Relaxed structures: Cmcm DyCl3(001) on P63mc ZnO(10-10)

3 cells of DyCl3(001) on 4 of ZnO(10-10), with [1-10] along [1-210]; the film is strained by +4.7% and −3.9% in the plane and +0.7% along its normal. The learned potential PET-MAD placed the film on the substrate, for up to three pairs of terminations. DFT then relaxed up to 6 Å on each side of the interface, with the rest of the substrate held and the rest of the film rigid, and the same atoms of each slab alone.

The interface (45 Cl, 15 Dy, 64 O and 64 Zn atoms), relaxed in r2SCAN+rVV10:
188
Lattice="-6.4641 0 0 -3.232 -10.4037 0 0 0 56" pbc="T T F"
O -8.083 -7.187 6.504
O -4.851 -7.187 6.504
O -4.851 -1.985 6.504
O -1.619 -1.985 6.504
Zn -8.087 -5.376 6.828
Zn -4.855 -5.376 6.828
Zn -4.855 -0.174 6.828
Zn -1.623 -0.174 6.828
Zn -6.467 -7.796 7.306
Zn -3.235 -7.796 7.306
Zn -6.467 -2.594 7.306
Zn -3.235 -2.594 7.306
O -6.471 -9.76 7.433
O -3.239 -9.76 7.433
O -6.471 -4.558 7.433
O -3.239 -4.558 7.433
O -6.465 -7.169 9.263
O -3.233 -7.169 9.263
Zn -6.465 -5.21 9.335
Zn -3.233 -5.21 9.335
O -6.465 -1.967 9.263
O -3.233 -1.967 9.263
Zn -6.465 -0.008 9.335
Zn -3.233 -0.008 9.335
O -8.081 -9.759 10.212
O -4.849 -9.759 10.212
Zn -8.081 -7.779 10.18
Zn -4.849 -7.779 10.18
O -4.849 -4.558 10.212
O -1.617 -4.558 10.212
Zn -4.849 -2.577 10.18
Zn -1.617 -2.577 10.18
Zn -8.08 -10.402 12.066
Zn -4.848 -10.402 12.066
O -8.08 -7.175 12.066
O -4.848 -7.175 12.066
Zn -4.848 -5.2 12.066
Zn -1.616 -5.2 12.066
O -4.848 -1.974 12.066
O -1.616 -1.974 12.066
O -6.464 -9.776 12.999
O -3.232 -9.776 12.999
Zn -6.464 -7.801 12.999
Zn -3.232 -7.801 12.999
O -6.464 -4.574 12.999
O -3.232 -4.574 12.999
Zn -6.464 -2.599 12.999
Zn -3.232 -2.599 12.999
Zn -6.464 -10.402 14.865
Zn -3.232 -10.402 14.865
O -6.464 -7.175 14.865
O -3.232 -7.175 14.865
Zn -6.464 -5.2 14.865
Zn -3.232 -5.2 14.865
O -6.464 -1.974 14.865
O -3.232 -1.974 14.865
O -8.08 -9.776 15.798
O -4.848 -9.776 15.798
Zn -8.08 -7.801 15.798
Zn -4.848 -7.801 15.798
O -4.848 -4.574 15.798
O -1.616 -4.574 15.798
Zn -4.848 -2.599 15.798
Zn -1.616 -2.599 15.798
Zn -8.08 -10.402 17.664
Zn -4.848 -10.402 17.664
O -8.08 -7.175 17.664
O -4.848 -7.175 17.664
Zn -4.848 -5.2 17.664
Zn -1.616 -5.2 17.664
O -4.848 -1.974 17.664
O -1.616 -1.974 17.664
O -6.464 -9.776 18.597
O -3.232 -9.776 18.597
Zn -6.464 -7.801 18.597
Zn -3.232 -7.801 18.597
O -6.464 -4.574 18.597
O -3.232 -4.574 18.597
Zn -6.464 -2.599 18.597
Zn -3.232 -2.599 18.597
Zn -6.464 -10.402 20.463
Zn -3.232 -10.402 20.463
O -6.464 -7.175 20.463
O -3.232 -7.175 20.463
Zn -6.464 -5.2 20.463
Zn -3.232 -5.2 20.463
O -6.464 -1.974 20.463
O -3.232 -1.974 20.463
O -8.08 -9.776 21.396
O -4.848 -9.776 21.396
Zn -8.08 -7.801 21.396
Zn -4.848 -7.801 21.396
O -4.848 -4.574 21.396
O -1.616 -4.574 21.396
Zn -4.848 -2.599 21.396
Zn -1.616 -2.599 21.396
Zn -1.627 -0.003 23.245
Zn -8.086 -10.385 23.274
O -8.08 -7.16 23.254
O -4.859 -7.143 23.258
Zn -8.073 -5.192 23.267
Zn -4.844 -5.172 23.299
O -4.855 -1.974 23.262
O -1.601 -1.983 23.255
O -6.454 -9.758 24.139
O -3.258 -9.77 24.135
Zn -3.234 -7.813 24.133
Zn -3.228 -2.615 24.125
Zn -6.473 -7.802 24.16
O -3.201 -4.579 24.245
Zn -6.461 -2.616 24.17
O -6.484 -4.583 24.255
O -3.239 -7.12 26.011
O -3.2 -1.978 25.993
Zn -6.452 -10.395 26.059
O -6.483 -7.138 26.072
O -6.471 -2.006 26.076
Zn -0.058 -0.015 26.052
Zn -6.436 -5.185 26.166
Zn -3.224 -5.174 26.157
O -8.113 -9.786 26.688
Zn -4.841 -7.955 26.659
Zn -8.106 -7.938 26.796
Zn -4.817 -2.668 26.814
Zn -1.631 -2.648 26.832
O -4.861 -9.787 26.927
O -4.832 -4.542 26.942
O -1.571 -4.545 27.312
Cl -8.578 -7.163 29.018
Cl -3.439 -2.731 29.003
Cl -7.092 -10.002 29.32
Dy -1.564 -4.621 29.49
Cl -6.67 -2.281 29.544
Cl -5.596 -5.733 29.871
Cl -4.18 -9.149 30.592
Dy -2.233 -1.035 30.781
Dy -6.581 -7.978 30.876
Cl -2.662 -3.324 31.979
Cl -8.275 -6.524 32.154
Cl -7.162 -10.13 32.429
Cl -5.241 -7.586 33.329
Cl -0.918 -0.732 33.309
Cl -6.279 -4.152 33.443
Dy -5.908 -9.739 34.955
Cl -8.261 -8.561 34.953
Dy -6.985 -6.271 34.955
Cl -2.875 -5.093 34.953
Dy -1.598 -2.803 34.955
Cl -3.952 -1.625 34.953
Cl -5.168 -7.603 36.508
Cl -6.245 -4.135 36.508
Cl -0.859 -0.667 36.508
Cl -6.999 -10.075 37.661
Cl -8.076 -6.607 37.661
Cl -2.69 -3.139 37.661
Cl -3.905 -9.119 39.217
Dy -6.257 -7.94 39.213
Cl -4.982 -5.651 39.217
Dy -7.334 -4.472 39.213
Cl -6.06 -2.183 39.217
Dy -1.948 -1.004 39.213
Cl -6.999 -10.075 40.766
Cl -8.076 -6.607 40.766
Cl -2.69 -3.139 40.766
Cl -5.169 -7.605 41.921
Cl -6.247 -4.137 41.921
Cl -0.86 -0.669 41.921
Dy -5.908 -9.739 43.474
Cl -8.261 -8.561 43.472
Dy -6.985 -6.271 43.474
Cl -2.875 -5.093 43.472
Dy -1.598 -2.803 43.474
Cl -3.952 -1.625 43.472
Cl -5.183 -7.614 45.046
Cl -6.26 -4.146 45.046
Cl -0.874 -0.678 45.046
Cl -7.038 -10.088 46.202
Cl -8.116 -6.621 46.202
Cl -2.729 -3.153 46.202
Dy -6.314 -7.962 47.742
Dy -7.392 -4.494 47.742
Dy -2.005 -1.026 47.742
Cl -3.931 -9.127 47.903
Cl -5.008 -5.659 47.903
Cl -6.086 -2.192 47.903
Cl -6.725 -9.99 49.438
Cl -7.802 -6.522 49.438
Cl -2.415 -3.054 49.438

The strained slab of Cmcm DyCl3(001) alone (45 Cl and 15 Dy atoms), relaxed in r2SCAN+rVV10:
60
Lattice="-6.4641 0 0 -3.232 -10.4037 0 0 0 33.6" pbc="T T F"
Cl -6.718 -9.97 6.605
Cl -7.797 -6.503 6.605
Cl -2.409 -3.034 6.605
Cl -3.935 -9.11 8.152
Cl -5.013 -5.643 8.151
Cl -6.089 -2.175 8.152
Dy -6.327 -7.949 8.296
Dy -7.404 -4.481 8.296
Dy -2.017 -1.013 8.296
Cl -7.046 -10.072 9.838
Cl -8.124 -6.604 9.838
Cl -2.737 -3.136 9.838
Cl -5.196 -7.6 10.972
Cl -6.273 -4.133 10.972
Cl -0.886 -0.664 10.972
Dy -5.916 -9.724 12.546
Cl -8.27 -8.546 12.543
Dy -6.993 -6.256 12.546
Cl -2.883 -5.079 12.543
Dy -1.606 -2.789 12.546
Cl -3.96 -1.611 12.543
Cl -5.176 -7.589 14.099
Cl -6.253 -4.121 14.099
Cl -0.867 -0.653 14.099
Cl -7.007 -10.06 15.252
Cl -8.084 -6.592 15.252
Cl -2.698 -3.124 15.252
Cl -3.913 -9.104 16.808
Dy -6.265 -7.926 16.804
Cl -4.991 -5.636 16.808
Dy -7.342 -4.458 16.804
Cl -6.068 -2.168 16.808
Dy -1.956 -0.99 16.804
Cl -7.007 -10.06 18.357
Cl -8.084 -6.593 18.357
Cl -2.698 -3.125 18.357
Cl -5.177 -7.59 19.512
Cl -6.255 -4.122 19.512
Cl -0.868 -0.654 19.512
Dy -5.916 -9.724 21.065
Cl -8.27 -8.546 21.063
Dy -6.993 -6.256 21.065
Cl -2.883 -5.079 21.063
Dy -1.606 -2.789 21.065
Cl -3.96 -1.611 21.063
Cl -5.191 -7.6 22.637
Cl -6.269 -4.132 22.637
Cl -0.882 -0.664 22.637
Cl -7.047 -10.074 23.793
Cl -8.124 -6.606 23.793
Cl -2.737 -3.138 23.793
Dy -6.322 -7.948 25.333
Dy -7.4 -4.48 25.333
Dy -2.013 -1.012 25.333
Cl -3.939 -9.113 25.494
Cl -5.016 -5.645 25.494
Cl -6.094 -2.177 25.494
Cl -6.733 -9.976 27.029
Cl -7.81 -6.508 27.029
Cl -2.424 -3.04 27.029
